Relaxed structures: P63/mmc Hf(0001) on P213 RhSi(100)

12 cells of Hf(0001) on 5 of RhSi(100), with [11-20] along [011]; the film is strained by +3.9% and +0.0% in the plane and −0.8% along its normal. The learned potential PET-MAD placed the film on the substrate, for up to three pairs of terminations. DFT then relaxed up to 6 Å on each side of the interface, with the rest of the substrate held and the rest of the film rigid, and the same atoms of each slab alone.

The interface (Hf60Rh50Si50), relaxed in r2SCAN+rVV10:
160
Lattice="4.6776 4.6776 0 -14.0327 9.3552 0 0 0 35.84" pbc="T T F"
Si -0.51 1.924 6.871
Rh -2.799 2.722 6.89
Rh 1.879 2.722 6.89
Si -9.866 6.602 6.871
Si -5.188 6.602 6.871
Si -0.51 6.602 6.871
Rh -7.477 7.4 6.89
Rh -2.799 7.4 6.89
Si -9.866 11.28 6.871
Rh -7.477 12.078 6.89
Si -7.427 5.088 7.537
Si -2.75 5.088 7.537
Si 1.928 5.088 7.537
Si -12.105 9.765 7.537
Si -7.427 9.765 7.537
Rh -5.114 4.27 7.67
Rh -0.437 4.27 7.67
Rh 4.241 4.27 7.67
Rh -9.792 8.947 7.67
Rh -5.114 8.947 7.67
Rh 0.424 1.891 9.141
Si -1.905 2.77 9.086
Rh -8.931 6.569 9.141
Rh -4.253 6.569 9.141
Rh 0.424 6.569 9.141
Si -6.582 7.448 9.086
Si -1.905 7.448 9.086
Rh -8.931 11.246 9.141
Si -11.26 12.125 9.086
Si -6.582 12.125 9.086
Si -4.247 4.249 9.944
Si 0.431 4.249 9.944
Si -8.924 8.927 9.944
Si -4.247 8.927 9.944
Si -8.924 13.604 9.944
Rh -6.584 5.128 9.979
Rh -1.906 5.128 9.979
Rh 2.772 5.128 9.979
Rh -11.261 9.805 9.979
Rh -6.584 9.805 9.979
Si -0.439 1.909 11.427
Rh -2.784 2.797 11.412
Rh 1.894 2.797 11.412
Si -9.794 6.587 11.427
Si -5.116 6.587 11.427
Si -0.439 6.587 11.427
Rh -7.461 7.474 11.412
Rh -2.784 7.474 11.412
Si -9.794 11.264 11.427
Rh -7.461 12.152 11.412
Rh -5.126 4.206 12.3
Rh -0.449 4.211 12.313
Rh 4.197 4.236 12.31
Si -7.447 5.118 12.272
Si -2.769 5.095 12.252
Si 1.901 5.103 12.292
Rh -9.825 8.887 12.296
Rh -5.141 8.912 12.291
Si -12.138 9.802 12.283
Si -7.463 9.787 12.257
Rh -4.219 6.546 13.683
Si -1.88 7.446 13.723
Rh -8.916 11.207 13.675
Si -6.586 12.117 13.739
Rh 0.462 1.872 13.753
Si 2.736 2.8 13.848
Rh 0.5 6.525 13.761
Rh -8.901 6.566 13.751
Si -6.58 7.453 13.788
Si -1.873 2.727 13.862
Si -4.232 8.923 14.537
Si -4.222 4.227 14.589
Rh -1.919 5.117 14.576
Rh -6.524 5.171 14.614
Si -8.898 8.912 14.567
Rh -6.572 9.788 14.636
Si -8.941 13.608 14.56
Si 0.423 4.189 14.677
Rh 2.783 5.091 14.748
Rh -11.213 9.854 14.67
Rh -7.6 12.137 15.944
Si -0.444 6.612 16.039
Rh -2.847 7.574 15.952
Si -5.12 11.136 16.143
Rh -2.812 2.763 16.216
Si -5.138 6.617 16.18
Rh -7.463 7.466 16.17
Rh 1.771 2.83 16.342
Si -9.846 11.242 16.32
Si -2.958 5.347 16.748
Si -0.441 2.01 16.765
Rh -9.86 8.681 16.839
Rh -5.161 4.252 16.939
Si -7.5 5.144 16.901
Si -12.018 9.701 16.935
Si -7.624 9.873 16.884
Rh -0.705 4.436 16.999
Si 1.716 5.138 17.029
Rh -5.145 8.904 16.966
Rh -9.696 13.664 16.974
Hf -0.383 6.963 18.846
Hf -7.508 12.009 18.815
Hf -8.98 6.482 18.907
Hf -3.457 7.991 18.944
Hf -1.92 1.731 19.141
Hf -5.886 5.731 19.07
Hf -6.654 8.838 19.129
Hf -9.753 9.631 19.142
Hf -10.658 12.659 19.078
Hf 1.002 1.028 19.234
Hf 0.406 4.004 19.249
Hf -2.763 4.632 19.201
Hf -6.087 10.648 21.443
Hf -4.618 4.231 21.489
Hf 0.911 5.93 21.546
Hf -2.171 6.66 21.453
Hf -5.247 7.437 21.495
Hf -8.408 8.163 21.506
Hf -11.57 8.967 21.537
Hf -3.047 9.767 21.499
Hf -9.137 11.381 21.491
Hf 1.753 2.725 21.594
Hf -1.424 3.476 21.612
Hf 3.96 5.066 21.584
Hf -1.983 1.745 23.999
Hf 0.356 4.083 23.999
Hf -2.762 4.863 23.999
Hf -5.881 5.643 23.999
Hf -8.999 6.422 23.999
Hf -0.423 7.202 23.999
Hf -3.542 7.981 23.999
Hf -6.66 8.761 23.999
Hf -9.779 9.541 23.999
Hf -12.897 10.32 23.999
Hf -7.44 11.879 23.999
Hf -10.558 12.659 23.999
Hf 1.691 2.743 26.547
Hf -1.427 3.523 26.547
Hf -4.545 4.302 26.547
Hf 4.03 5.082 26.547
Hf 0.912 5.861 26.547
Hf -2.207 6.641 26.547
Hf -5.325 7.421 26.547
Hf -8.444 8.2 26.547
Hf -11.562 8.98 26.547
Hf -2.986 9.759 26.547
Hf -6.105 10.539 26.547
Hf -9.223 11.319 26.547
Hf -1.978 1.732 28.936
Hf 0.361 4.071 28.936
Hf -2.757 4.85 28.936
Hf -5.876 5.63 28.936
Hf -8.994 6.41 28.936
Hf -0.418 7.189 28.936
Hf -3.537 7.969 28.936
Hf -6.655 8.748 28.936
Hf -9.774 9.528 28.936
Hf -12.892 10.308 28.936
Hf -7.435 11.867 28.936
Hf -10.553 12.646 28.936

The strained slab of P63/mmc Hf(0001) alone (Hf60), relaxed in r2SCAN+rVV10:
60
Lattice="4.6776 4.6776 0 -14.0327 9.3552 0 0 0 23.04" pbc="T T F"
Hf -1.963 1.718 6.654
Hf 0.38 4.058 6.655
Hf -2.743 4.837 6.654
Hf -5.857 5.618 6.655
Hf -8.98 6.396 6.654
Hf -0.4 7.178 6.655
Hf -3.522 7.955 6.654
Hf -6.637 8.737 6.655
Hf -9.759 9.514 6.653
Hf -12.873 10.297 6.655
Hf -7.416 11.854 6.655
Hf -10.54 12.632 6.654
Hf 1.709 2.726 8.993
Hf -1.408 3.506 8.99
Hf -4.526 4.286 8.992
Hf 4.05 5.065 8.99
Hf 0.931 5.844 8.992
Hf -2.188 6.624 8.99
Hf -5.306 7.404 8.992
Hf -8.425 8.184 8.99
Hf -11.543 8.963 8.991
Hf -2.967 9.743 8.99
Hf -6.086 10.522 8.992
Hf -9.204 11.302 8.99
Hf -1.971 1.737 11.518
Hf 0.368 4.075 11.518
Hf -2.751 4.855 11.518
Hf -5.869 5.635 11.518
Hf -8.987 6.414 11.518
Hf -0.412 7.194 11.518
Hf -3.53 7.973 11.518
Hf -6.649 8.753 11.518
Hf -9.767 9.533 11.518
Hf -12.885 10.312 11.518
Hf -7.428 11.871 11.518
Hf -10.547 12.651 11.518
Hf 1.703 2.735 14.065
Hf -1.416 3.515 14.065
Hf -4.534 4.294 14.065
Hf 4.042 5.074 14.065
Hf 0.923 5.853 14.065
Hf -2.195 6.633 14.065
Hf -5.314 7.413 14.065
Hf -8.432 8.192 14.065
Hf -11.55 8.972 14.065
Hf -2.975 9.751 14.065
Hf -6.093 10.531 14.065
Hf -9.211 11.311 14.065
Hf -1.966 1.724 16.455
Hf 0.373 4.063 16.455
Hf -2.746 4.842 16.455
Hf -5.864 5.622 16.455
Hf -8.982 6.402 16.455
Hf -0.407 7.181 16.455
Hf -3.525 7.961 16.455
Hf -6.644 8.74 16.455
Hf -9.762 9.52 16.455
Hf -12.88 10.3 16.455
Hf -7.423 11.859 16.455
Hf -10.542 12.638 16.455
